Relaxed structures: Pnnm NiSb2(110) on Im-3m Ta(110)

3 cells of NiSb2(110) on 12 of Ta(110), with [1-10] along [1-12]; the film is strained by −1.0% and −1.1% in the plane and +0.9% along its normal. The learned potential PET-MAD placed the film on the substrate, for up to three pairs of terminations. DFT then relaxed up to 6 Å on each side of the interface, with the rest of the substrate held and the rest of the film rigid, and the same atoms of each slab alone.

The interface (18 Ni, 36 Sb and 60 Ta atoms), relaxed in r2SCAN+rVV10:
114
Lattice="0 8.0687 0 -11.4108 0 0 0 0 35.84" pbc="T T F"
Ta -9.508 2.687 7.005
Ta -6.656 2.687 7.005
Ta -3.803 2.687 7.005
Ta -0.95 2.687 7.005
Ta -10.459 5.377 7.005
Ta -7.607 5.377 7.005
Ta -4.754 5.377 7.005
Ta -1.901 5.377 7.005
Ta -8.557 8.066 7.005
Ta -5.705 8.066 7.005
Ta -2.852 8.066 7.005
Ta 0.001 8.066 7.005
Ta -10.46 1.344 9.21
Ta -7.607 1.344 9.21
Ta -4.754 1.344 9.21
Ta -1.901 1.344 9.21
Ta -8.558 4.034 9.21
Ta -5.705 4.034 9.21
Ta -2.852 4.034 9.21
Ta 0 4.034 9.21
Ta -9.509 6.723 9.21
Ta -6.656 6.723 9.21
Ta -3.803 6.723 9.21
Ta -0.951 6.723 9.21
Ta -8.558 0 11.575
Ta -5.705 0 11.575
Ta -2.853 0 11.575
Ta 0 0 11.575
Ta -9.509 2.69 11.575
Ta -6.656 2.69 11.575
Ta -3.804 2.69 11.575
Ta -0.951 2.69 11.575
Ta -10.46 5.379 11.575
Ta -7.607 5.379 11.575
Ta -4.755 5.379 11.575
Ta -1.902 5.379 11.575
Ta -3.8 6.741 13.833
Ta -1.896 1.35 13.88
Ta -10.457 1.411 13.87
Ta -7.595 1.393 13.914
Ta -4.735 1.371 13.855
Ta -5.762 3.992 13.874
Ta -2.884 4.009 13.869
Ta -8.585 4.063 13.936
Ta -0.004 4.078 13.903
Ta -6.665 6.73 13.874
Ta -0.948 6.726 13.862
Ta -9.507 6.76 13.927
Ta -4.746 5.342 15.992
Ta -11.4 0.078 16.066
Ta -5.703 0.144 16.117
Ta -1.946 5.3 16.132
Ta -8.529 0.193 16.183
Ta -0.992 2.721 16.169
Ta -7.579 5.389 16.184
Ta -2.867 8.004 16.193
Ta -3.779 2.668 16.252
Ta -9.596 2.796 16.326
Ta -10.463 5.419 16.291
Ta -6.682 2.747 16.436
Sb -4.674 6.804 18.329
Sb -0.994 6.803 18.304
Ni -8.582 4.274 18.414
Ni -4.808 4.328 18.409
Ni -0.77 4.333 18.394
Sb -8.62 6.696 18.436
Ni -10.425 0.339 18.52
Ni -6.708 0.274 18.55
Ni -2.845 0.456 18.738
Sb -8.514 1.903 18.921
Sb -4.848 1.919 18.853
Sb -0.886 1.948 18.966
Sb -2.828 4.459 20.12
Sb -10.424 4.495 20.237
Sb -6.654 4.475 20.192
Sb -10.447 7.308 20.922
Sb -6.66 7.28 20.916
Sb -2.841 7.257 20.954
Sb -8.549 1.906 21.996
Sb -4.757 1.904 21.966
Sb -0.934 1.911 22.009
Ni -6.651 3.479 22.535
Ni -2.848 3.478 22.502
Ni -10.444 3.481 22.555
Ni -8.549 7.528 22.565
Ni -4.756 7.52 22.561
Ni -0.938 7.525 22.569
Sb -8.55 5.069 23.117
Sb -4.747 5.069 23.117
Sb -0.943 5.069 23.117
Sb -10.452 7.745 24.239
Sb -6.648 7.745 24.239
Sb -2.845 7.745 24.239
Sb -10.45 2.433 24.885
Sb -6.646 2.433 24.885
Sb -2.843 2.433 24.885
Sb -8.552 5.173 26.05
Sb -4.748 5.173 26.05
Sb -0.945 5.173 26.05
Ni -8.549 2.711 26.502
Ni -4.745 2.711 26.502
Ni -0.942 2.711 26.502
Ni -10.455 6.76 26.504
Ni -6.651 6.76 26.504
Ni -2.848 6.76 26.504
Sb -8.553 0.231 27.346
Sb -4.75 0.231 27.346
Sb -0.946 0.231 27.346
Sb -10.45 2.963 28.218
Sb -6.647 2.963 28.218
Sb -2.843 2.963 28.218
Sb -10.456 5.885 28.849
Sb -6.652 5.885 28.849
Sb -2.848 5.885 28.849

The strained slab of Pnnm NiSb2(110) alone (18 Ni and 36 Sb atoms), relaxed in r2SCAN+rVV10:
54
Lattice="0 8.0687 0 -11.4108 0 0 0 0 24" pbc="T T F"
Sb -8.559 7.029 6.587
Sb -4.755 7.029 6.588
Sb -0.951 7.028 6.588
Ni -10.46 0.49 7.239
Ni -6.657 0.49 7.239
Ni -2.853 0.49 7.239
Ni -8.558 4.641 7.286
Ni -4.755 4.641 7.286
Ni -0.951 4.641 7.286
Sb -8.559 2.151 7.486
Sb -4.755 2.151 7.486
Sb -0.951 2.151 7.486
Sb -10.46 4.722 8.808
Sb -6.657 4.722 8.808
Sb -2.853 4.722 8.808
Sb -10.46 7.502 9.45
Sb -6.656 7.502 9.45
Sb -2.853 7.502 9.45
Sb -8.558 2.086 10.418
Sb -4.754 2.086 10.418
Sb -0.951 2.086 10.418
Ni -10.46 3.658 11.116
Ni -6.656 3.658 11.116
Ni -2.853 3.658 11.116
Ni -8.558 7.707 11.124
Ni -4.755 7.707 11.124
Ni -0.951 7.707 11.124
Sb -8.558 5.249 11.686
Sb -4.755 5.249 11.686
Sb -0.951 5.249 11.686
Sb -10.46 7.925 12.808
Sb -6.656 7.925 12.808
Sb -2.852 7.925 12.808
Sb -10.458 2.613 13.453
Sb -6.654 2.613 13.453
Sb -2.851 2.613 13.453
Sb -8.56 5.353 14.619
Sb -4.756 5.353 14.619
Sb -0.953 5.353 14.619
Ni -8.557 2.891 15.07
Ni -4.753 2.891 15.07
Ni -0.95 2.891 15.07
Ni -10.463 6.94 15.073
Ni -6.659 6.94 15.073
Ni -2.856 6.94 15.073
Sb -8.561 0.411 15.914
Sb -4.758 0.411 15.914
Sb -0.954 0.411 15.914
Sb -10.458 3.143 16.786
Sb -6.655 3.143 16.786
Sb -2.851 3.143 16.786
Sb -10.463 6.065 17.418
Sb -6.66 6.065 17.418
Sb -2.856 6.065 17.418

The interface (18 Ni, 36 Sb and 60 Ta atoms), relaxed in r2SCAN+rVV10:
114
Lattice="0 8.0687 0 -11.4108 0 0 0 0 35.84" pbc="T T F"
Ta -9.508 2.687 6.981
Ta -6.656 2.687 6.981
Ta -3.803 2.687 6.981
Ta -0.95 2.687 6.981
Ta -10.459 5.377 6.981
Ta -7.607 5.377 6.981
Ta -4.754 5.377 6.981
Ta -1.901 5.377 6.981
Ta -8.557 8.066 6.981
Ta -5.705 8.066 6.981
Ta -2.852 8.066 6.981
Ta 0.001 8.066 6.981
Ta -10.46 1.344 9.187
Ta -7.607 1.344 9.187
Ta -4.754 1.344 9.187
Ta -1.901 1.344 9.187
Ta -8.558 4.034 9.187
Ta -5.705 4.034 9.187
Ta -2.852 4.034 9.187
Ta 0 4.034 9.187
Ta -9.509 6.723 9.187
Ta -6.656 6.723 9.187
Ta -3.803 6.723 9.187
Ta -0.951 6.723 9.187
Ta -8.558 0 11.551
Ta -5.705 0 11.551
Ta -2.853 0 11.551
Ta 0 0 11.551
Ta -9.509 2.69 11.551
Ta -6.656 2.69 11.551
Ta -3.804 2.69 11.551
Ta -0.951 2.69 11.551
Ta -10.46 5.379 11.551
Ta -7.607 5.379 11.551
Ta -4.755 5.379 11.551
Ta -1.902 5.379 11.551
Ta -10.463 1.342 13.85
Ta -9.526 6.654 13.828
Ta -6.653 6.713 13.84
Ta -0.977 6.698 13.846
Ta -4.756 1.346 13.884
Ta -1.91 1.33 13.856
Ta -7.603 1.353 13.884
Ta -8.545 4.01 13.879
Ta -5.702 4.026 13.885
Ta -11.386 4.062 13.854
Ta -2.842 4.061 13.855
Ta -3.811 6.74 13.874
Ta -0.901 2.755 16.032
Ta -8.685 7.897 16.017
Ta -9.516 2.657 16.149
Ta -3.754 2.752 16.113
Ta -11.406 7.947 16.078
Ta -6.615 2.716 16.233
Ta -7.544 5.377 16.163
Ta -4.711 5.428 16.188
Ta -5.858 7.968 16.172
Ta -10.435 5.342 16.347
Ta -1.89 5.438 16.257
Ta -2.853 8.03 16.264
Sb -8.04 1.234 18.198
Sb -4.576 1.167 18.221
Sb -1.069 1.187 18.232
Sb -8.439 4.169 18.498
Sb -0.743 4.156 18.584
Sb -4.552 4.117 18.662
Sb -6.417 6.615 19.174
Sb -10.308 6.81 19.196
Sb -2.702 6.666 19.27
Ni -6.487 4.216 20.336
Ni -10.268 4.265 20.312
Ni -8.359 0.197 20.36
Ni -4.572 0.184 20.417
Ni -0.771 0.207 20.402
Ni -2.656 4.255 20.374
Sb -10.267 1.798 20.948
Sb -6.462 1.775 20.986
Sb -2.675 1.807 20.992
Sb -8.379 4.504 22.031
Sb -4.574 4.506 22.047
Sb -0.74 4.503 22.04
Sb -8.37 7.264 22.637
Sb -4.567 7.262 22.67
Sb -0.748 7.256 22.656
Sb -10.264 1.919 23.805
Sb -6.461 1.919 23.805
Sb -2.657 1.919 23.805
Ni -8.363 3.518 24.392
Ni -4.559 3.518 24.392
Ni -0.756 3.518 24.392
Ni -10.265 7.532 24.361
Ni -6.461 7.532 24.361
Ni -2.657 7.532 24.361
Sb -10.264 5.097 25.096
Sb -6.461 5.097 25.096
Sb -2.657 5.097 25.096
Sb -8.362 7.786 26.044
Sb -4.558 7.786 26.044
Sb -0.754 7.786 26.044
Sb -8.361 2.48 26.702
Sb -4.558 2.48 26.702
Sb -0.754 2.48 26.702
Sb -10.266 5.131 28.005
Sb -6.463 5.131 28.005
Sb -2.659 5.131 28.005
Ni -10.264 2.628 28.205
Ni -6.46 2.628 28.205
Ni -2.657 2.628 28.205
Ni -8.365 6.785 28.285
Ni -4.561 6.785 28.285
Ni -0.757 6.785 28.285
Sb -10.266 0.253 28.913
Sb -6.462 0.253 28.913
Sb -2.659 0.253 28.913

The strained slab of Pnnm NiSb2(110) alone (18 Ni and 36 Sb atoms), relaxed in r2SCAN+rVV10:
54
Lattice="0 8.0687 0 -11.4108 0 0 0 0 25.6" pbc="T T F"
Sb -0.783 7.731 7.265
Sb -7.969 1.165 7.43
Sb -5.005 1.166 7.431
Sb -8.338 4.053 8.061
Sb -4.637 4.053 8.061
Sb -0.782 2.896 8.424
Sb -6.487 6.616 9.013
Sb -10.327 6.633 9.089
Sb -2.648 6.633 9.091
Ni -8.389 0.138 9.741
Ni -4.586 0.138 9.741
Ni -0.782 0.344 9.802
Ni -10.291 4.179 9.794
Ni -2.684 4.18 9.794
Ni -6.487 4.205 9.859
Sb -6.488 1.729 10.244
Sb -10.165 1.767 10.362
Sb -2.81 1.767 10.362
Sb -8.391 4.466 11.485
Sb -4.584 4.465 11.485
Sb -0.782 4.497 11.467
Sb -0.781 7.274 12.037
Sb -8.379 7.234 12.063
Sb -4.595 7.234 12.064
Sb -10.29 1.871 13.213
Sb -6.487 1.871 13.213
Sb -2.683 1.871 13.213
Ni -8.389 3.47 13.801
Ni -4.585 3.47 13.801
Ni -0.782 3.47 13.801
Ni -10.291 7.484 13.77
Ni -6.487 7.484 13.77
Ni -2.683 7.484 13.77
Sb -10.29 5.049 14.505
Sb -6.487 5.049 14.505
Sb -2.683 5.049 14.505
Sb -8.388 7.738 15.453
Sb -4.584 7.738 15.453
Sb -0.78 7.738 15.453
Sb -8.387 2.432 16.111
Sb -4.583 2.432 16.111
Sb -0.78 2.432 16.111
Sb -10.292 5.083 17.413
Sb -6.488 5.083 17.413
Sb -2.685 5.083 17.413
Ni -10.29 2.58 17.614
Ni -6.486 2.58 17.614
Ni -2.683 2.58 17.614
Ni -8.391 6.737 17.693
Ni -4.587 6.737 17.693
Ni -0.783 6.737 17.693
Sb -10.292 0.205 18.321
Sb -6.488 0.205 18.321
Sb -2.685 0.205 18.321

The interface (18 Ni, 36 Sb and 60 Ta atoms), relaxed in r2SCAN+rVV10:
114
Lattice="0 8.0687 0 -11.4108 0 0 0 0 35.84" pbc="T T F"
Ta -9.508 2.687 6.838
Ta -6.656 2.687 6.838
Ta -3.803 2.687 6.838
Ta -0.95 2.687 6.838
Ta -10.459 5.377 6.838
Ta -7.607 5.377 6.838
Ta -4.754 5.377 6.838
Ta -1.901 5.377 6.838
Ta -8.557 8.066 6.838
Ta -5.705 8.066 6.838
Ta -2.852 8.066 6.838
Ta 0.001 8.066 6.838
Ta -10.46 1.344 9.043
Ta -7.607 1.344 9.043
Ta -4.754 1.344 9.043
Ta -1.901 1.344 9.043
Ta -8.558 4.034 9.043
Ta -5.705 4.034 9.043
Ta -2.852 4.034 9.043
Ta 0 4.034 9.043
Ta -9.509 6.723 9.043
Ta -6.656 6.723 9.043
Ta -3.803 6.723 9.043
Ta -0.951 6.723 9.043
Ta -8.558 0 11.408
Ta -5.705 0 11.408
Ta -2.853 0 11.408
Ta 0 0 11.408
Ta -9.509 2.69 11.408
Ta -6.656 2.69 11.408
Ta -3.804 2.69 11.408
Ta -0.951 2.69 11.408
Ta -10.46 5.379 11.408
Ta -7.607 5.379 11.408
Ta -4.755 5.379 11.408
Ta -1.902 5.379 11.408
Ta -4.769 1.327 13.668
Ta -1.913 1.3 13.692
Ta -7.623 1.359 13.726
Ta -8.576 4.019 13.74
Ta -5.706 4.031 13.698
Ta -2.821 4.028 13.745
Ta -3.767 6.726 13.688
Ta -6.635 6.783 13.674
Ta -10.463 1.33 13.781
Ta -11.404 4.023 13.756
Ta -0.935 6.7 13.797
Ta -9.509 6.753 13.775
Ta -3.867 2.508 15.917
Ta -1.028 2.473 15.929
Ta -4.776 5.478 15.884
Ta -7.52 5.606 15.856
Ta -6.67 2.701 15.956
Ta -10.378 5.435 16.023
Ta -5.653 0.124 16.085
Ta -9.538 2.633 16.052
Ta -1.95 5.322 16.14
Ta -2.831 8.004 16.082
Ta -8.502 0.109 16.186
Ta -11.404 8 16.274
Sb -7.947 4.02 18.038
Sb -0.176 3.963 18.046
Sb -3.937 4.081 18.101
Sb -5.962 6.842 18.475
Sb -9.749 7.02 18.534
Sb -2.003 7.019 18.587
Ni -4.022 0.473 19.139
Ni -7.786 0.453 19.242
Ni -0.19 0.513 19.349
Ni -5.942 4.538 19.574
Ni -9.744 4.591 19.608
Ni -2.06 4.617 19.603
Sb -5.907 2.027 19.834
Sb -9.68 2.031 19.923
Sb -2.12 2.054 19.872
Sb -7.825 4.876 21.217
Sb -4.006 4.887 21.212
Sb -0.203 4.898 21.237
Sb -4.019 7.681 21.646
Sb -7.797 7.657 21.687
Sb -0.199 7.672 21.726
Sb -9.698 2.192 22.841
Sb -5.904 2.188 22.797
Sb -2.113 2.191 22.814
Ni -7.809 3.777 23.43
Ni -4.005 3.777 23.43
Ni -0.202 3.777 23.43
Ni -9.71 7.812 23.43
Ni -5.907 7.812 23.43
Ni -2.103 7.812 23.43
Sb -9.71 5.361 24.1
Sb -5.907 5.361 24.1
Sb -2.103 5.361 24.1
Sb -7.809 8.036 25.113
Sb -4.006 8.036 25.113
Sb -0.202 8.036 25.113
Sb -7.806 2.726 25.731
Sb -4.002 2.726 25.731
Sb -0.198 2.726 25.731
Sb -9.71 5.385 27.021
Sb -5.907 5.385 27.021
Sb -2.103 5.385 27.021
Ni -7.809 6.999 27.329
Ni -4.005 6.999 27.329
Ni -0.202 6.999 27.329
Ni -9.709 2.904 27.351
Ni -5.905 2.904 27.351
Ni -2.102 2.904 27.351
Sb -9.71 0.471 28.24
Sb -5.907 0.471 28.24
Sb -2.103 0.471 28.24
Sb -7.809 2.75 29.047
Sb -4.005 2.75 29.047
Sb -0.202 2.75 29.047

The strained slab of Pnnm NiSb2(110) alone (18 Ni and 36 Sb atoms), relaxed in r2SCAN+rVV10:
54
Lattice="0 8.0687 0 -11.4108 0 0 0 0 25.6" pbc="T T F"
Sb -3.991 4.843 7.22
Sb -0.173 4.844 7.22
Sb -7.787 3.483 7.487
Sb -2.082 7.13 7.915
Sb -9.702 7.186 8.156
Sb -5.873 7.186 8.155
Ni -7.787 0.831 8.807
Ni -3.942 0.602 8.892
Ni -0.222 0.602 8.892
Ni -9.676 4.72 8.907
Ni -5.899 4.72 8.906
Ni -2.082 4.724 8.91
Sb -2.082 2.266 9.215
Sb -9.849 2.271 9.307
Sb -5.726 2.271 9.306
Sb -3.991 4.872 10.538
Sb -0.173 4.872 10.538
Sb -7.787 4.973 10.536
Sb -3.984 7.647 11.117
Sb -0.179 7.647 11.117
Sb -7.787 7.759 11.079
Sb -9.69 2.251 12.224
Sb -5.885 2.251 12.224
Sb -2.082 2.254 12.173
Ni -7.787 3.826 12.813
Ni -3.984 3.826 12.813
Ni -0.18 3.826 12.813
Ni -9.689 7.861 12.813
Ni -5.885 7.861 12.813
Ni -2.082 7.861 12.813
Sb -9.688 5.411 13.483
Sb -5.885 5.411 13.483
Sb -2.081 5.411 13.483
Sb -7.788 0.017 14.497
Sb -3.984 0.017 14.497
Sb -0.18 0.017 14.497
Sb -7.784 2.775 15.114
Sb -3.98 2.775 15.114
Sb -0.177 2.775 15.114
Sb -9.689 5.434 16.405
Sb -5.885 5.434 16.405
Sb -2.082 5.434 16.405
Ni -9.687 2.953 16.734
Ni -5.883 2.953 16.734
Ni -2.08 2.953 16.734
Ni -7.787 7.049 16.712
Ni -3.984 7.049 16.712
Ni -0.18 7.049 16.712
Sb -9.689 0.521 17.623
Sb -5.885 0.521 17.623
Sb -2.081 0.521 17.623
Sb -7.787 2.799 18.43
Sb -3.984 2.799 18.43
Sb -0.18 2.799 18.43
